Pb2GeBr6 (R-3m)

Pb2GeBr6 was derived from Pb2SnBr6 (R-3m; itself a constructed crystal) by replacing Sn by Ge.

We optimised the atoms and lattice with plane-wave rVV10 in our DFT code, keeping the symmetry. We then ran the hybrid HSE06 (VASP) on the result. For comparison we relaxed it with r2SCAN+rVV10 (our DFT code).

Computing times, on virtual CPUs of a shared AMD EPYC server
Method | k-points | One run
rVV10 (our DFT code) | 7×7×2 | 53 s on 1 CPU
r2SCAN+rVV10 (our DFT code) | 7×7×2 | 33 s on 1 CPU
MGGAC (VASP) | 7×7×2 | not given
DD-RSH-CAM (VASP) | 4×4×1 | not given
HSE06 (VASP) | 4×4×1 | not given
One run is the wall time to compute the 9-atom cell from scratch, at fixed geometry with those k-points, plus any analysis of its bands, orbitals and charges, which differs between methods. One run of DD-RSH-CAM (VASP) leaves out the run for its permittivity. Semilocal runs correct the energies, forces and stresses of HSE06 (VASP) for a coarse k-mesh, and a single run's time leaves them out.

Spin-orbit coupling is left out of the properties listed below, though the crystal holds Pb. The formation energy's elemental references include the Br2 molecule. The HSE06 k-mesh is coarse, which can put its gap about 0.05 eV off. The geometry comes from the rVV10 functional, which tends to make lattice constants too large, by up to about 3%.

The crystal is trigonal (R-3m). Its primitive cell in POSCAR format:
Pb2GeBr6
1.0
2.1514 -3.7259 0
-2.1514 -3.7259 0
0 2.4838 -18.8291
Br Ge Pb
6 1 2
Direct
0.9222 0.9222 0.7664
0.0778 0.0778 0.2336
0.8081 0.8081 0.4241
0.1919 0.1919 0.5759
0.6936 0.6936 0.0806
0.3064 0.3064 0.9194
0 0 0
0.5571 0.5571 0.6712
0.4429 0.4429 0.3288

Ge has 6 Br at 2.91 Å; Pb has 6 Br at 3.06 Å.

At 0 K, rVV10 finds it unstable, with imaginary vibration at the zone centre (down to 30i cm⁻¹).

Property | rVV10 | HSE06 | r2SCAN+rVV10
Band gap (eV) | 1.91 | 2.87 | 2.20
Formation energy (eV/atom) | −1.064 | n/a | −1.053
Volume per atom (Å³) | 33.54 | n/a | 33.00
Bulk modulus (GPa) | 19 | n/a | 17
Harmonic-mean electron mass (m_e) | 0.472 | 0.514 | 0.497
Harmonic-mean hole mass (m_e) | n/a | n/a | 1.77

In rVV10 the gap is direct; the valence edge is mainly Br p; the conduction edge is mainly Ge p.